Relaxed structures: P63/mmc Mg(0001) on C2/m NbSb2(10-1)

12 cells of Mg(0001) on 3 of NbSb2(10-1), with [1-210] along [101]; the film is strained by +0.8% and +0.2% in the plane and −0.1% along its normal. The learned potential PET-MAD placed the film on the substrate, for up to three pairs of terminations. DFT then relaxed up to 6 Å on each side of the interface, with the rest of the substrate held and the rest of the film rigid, and the same atoms of each slab alone.

The interface (Mg60Nb18Sb36), relaxed in r2SCAN+rVV10:
114
Lattice="0 9.4491 0 -10.9735 0 0 0 0 38.4" pbc="T T F"
Sb -9.142 2.594 7.572
Sb -5.484 2.594 7.572
Sb -1.826 2.594 7.572
Sb -9.139 6.398 8.062
Sb -5.481 6.398 8.062
Sb -1.823 6.398 8.062
Nb -7.318 4.447 8.995
Nb -3.66 4.447 8.995
Nb -0.002 4.447 8.995
Nb -7.315 1.426 9.529
Nb -3.657 1.426 9.529
Nb 0.001 1.426 9.529
Sb -9.14 8.643 9.854
Sb -5.482 8.643 9.854
Sb -1.824 8.643 9.854
Sb -9.144 3.189 10.839
Sb -5.486 3.189 10.839
Sb -1.828 3.189 10.839
Sb -7.316 5.905 11.452
Sb -3.658 5.905 11.452
Sb -0.001 5.905 11.452
Sb -7.315 0.344 12.163
Sb -3.657 0.344 12.163
Sb 0.001 0.344 12.163
Nb -9.145 7.701 12.745
Nb -5.487 7.701 12.745
Nb -1.829 7.701 12.745
Nb -9.145 4.639 13.416
Nb -5.485 4.645 13.415
Nb -1.832 4.642 13.415
Sb -7.304 2.536 13.947
Sb -3.662 2.543 13.94
Sb -0.011 2.531 13.946
Sb -7.314 6.488 14.698
Sb -3.657 6.484 14.713
Sb -0.005 6.49 14.685
Sb -5.473 9.113 15.32
Sb -1.855 9.134 15.301
Sb -9.132 9.17 15.29
Sb -9.148 3.711 16.212
Sb -5.492 3.667 16.226
Sb -1.828 3.668 16.224
Nb -10.962 1.533 16.611
Nb -7.327 1.537 16.608
Nb -3.66 1.501 16.56
Nb -7.294 7.946 17.24
Nb -0.028 7.965 17.184
Nb -3.645 7.915 17.329
Sb -9.18 6.038 18.001
Sb -5.522 5.918 18.13
Sb -1.746 5.934 18.098
Sb -9.146 0.351 18.454
Sb -5.473 0.354 18.463
Sb -1.831 0.387 18.473
Mg -3.662 3.155 19.051
Mg -8.849 3.205 19.154
Mg -0.701 4.455 20.435
Mg -3.526 6.169 20.398
Mg -6.303 7.655 20.419
Mg -0.689 7.667 20.356
Mg -0.26 1.458 20.535
Mg -6.154 4.463 20.576
Mg -6.602 1.562 20.687
Mg -3.57 9.262 20.656
Mg -8.915 5.862 20.786
Mg -8.936 8.936 21.014
Mg -2.575 4.44 22.97
Mg -2.555 7.589 23.04
Mg -2.515 1.357 23.059
Mg -5.2 2.831 23.058
Mg -10.749 2.939 23.072
Mg -7.961 4.321 23.104
Mg -10.819 6.049 23.059
Mg -5.261 6.027 23.051
Mg -5.353 9.181 23.091
Mg -8.097 1.264 23.218
Mg -7.973 7.456 23.22
Mg -10.881 9.186 23.151
Mg -6.206 1.274 25.668
Mg -0.719 1.274 25.668
Mg -8.949 2.849 25.668
Mg -3.462 2.849 25.668
Mg -6.206 4.424 25.668
Mg -0.719 4.424 25.668
Mg -8.949 5.999 25.668
Mg -3.462 5.999 25.668
Mg -6.206 7.574 25.668
Mg -0.719 7.574 25.668
Mg -8.949 9.149 25.668
Mg -3.462 9.149 25.668
Mg -8.03 1.271 28.259
Mg -2.543 1.271 28.259
Mg -10.773 2.846 28.259
Mg -5.286 2.846 28.259
Mg -8.03 4.421 28.259
Mg -2.543 4.421 28.259
Mg -10.773 5.995 28.259
Mg -5.286 5.995 28.259
Mg -8.03 7.57 28.259
Mg -2.543 7.57 28.259
Mg -10.773 9.145 28.259
Mg -5.286 9.145 28.259
Mg -6.205 1.274 30.869
Mg -0.719 1.274 30.869
Mg -8.949 2.849 30.869
Mg -3.462 2.849 30.869
Mg -6.205 4.424 30.869
Mg -0.719 4.424 30.869
Mg -8.949 5.999 30.869
Mg -3.462 5.999 30.869
Mg -6.205 7.574 30.869
Mg -0.719 7.574 30.869
Mg -8.949 9.149 30.869
Mg -3.462 9.149 30.869

The strained slab of P63/mmc Mg(0001) alone (Mg60), relaxed in r2SCAN+rVV10:
60
Lattice="0 9.4491 0 -10.9735 0 0 0 0 24" pbc="T T F"
Mg -6.228 1.282 6.799
Mg -0.741 1.282 6.799
Mg -8.971 2.857 6.799
Mg -3.485 2.857 6.799
Mg -6.228 4.432 6.799
Mg -0.741 4.432 6.799
Mg -8.971 6.007 6.799
Mg -3.485 6.007 6.799
Mg -6.228 7.581 6.799
Mg -0.741 7.581 6.799
Mg -8.971 9.156 6.799
Mg -3.485 9.156 6.799
Mg -8.052 1.28 9.409
Mg -2.565 1.28 9.409
Mg -10.795 2.855 9.409
Mg -5.309 2.855 9.409
Mg -8.052 4.43 9.409
Mg -2.565 4.43 9.409
Mg -10.795 6.005 9.409
Mg -5.309 6.005 9.409
Mg -8.052 7.58 9.409
Mg -2.565 7.58 9.409
Mg -10.795 9.155 9.409
Mg -5.309 9.155 9.409
Mg -6.228 1.281 12.001
Mg -0.741 1.281 12.001
Mg -8.971 2.856 12.001
Mg -3.485 2.856 12.001
Mg -6.228 4.431 12.001
Mg -0.741 4.431 12.001
Mg -8.971 6.006 12.001
Mg -3.485 6.006 12.001
Mg -6.228 7.581 12.001
Mg -0.741 7.581 12.001
Mg -8.971 9.156 12.001
Mg -3.485 9.156 12.001
Mg -8.052 1.278 14.591
Mg -2.565 1.278 14.591
Mg -10.795 2.853 14.591
Mg -5.308 2.853 14.591
Mg -8.052 4.428 14.591
Mg -2.565 4.428 14.591
Mg -10.795 6.002 14.591
Mg -5.308 6.002 14.591
Mg -8.052 7.577 14.591
Mg -2.565 7.577 14.591
Mg -10.795 9.152 14.591
Mg -5.308 9.152 14.591
Mg -6.228 1.281 17.201
Mg -0.741 1.281 17.201
Mg -8.971 2.856 17.201
Mg -3.484 2.856 17.201
Mg -6.228 4.431 17.201
Mg -0.741 4.431 17.201
Mg -8.971 6.006 17.201
Mg -3.484 6.006 17.201
Mg -6.228 7.581 17.201
Mg -0.741 7.581 17.201
Mg -8.971 9.156 17.201
Mg -3.484 9.156 17.201
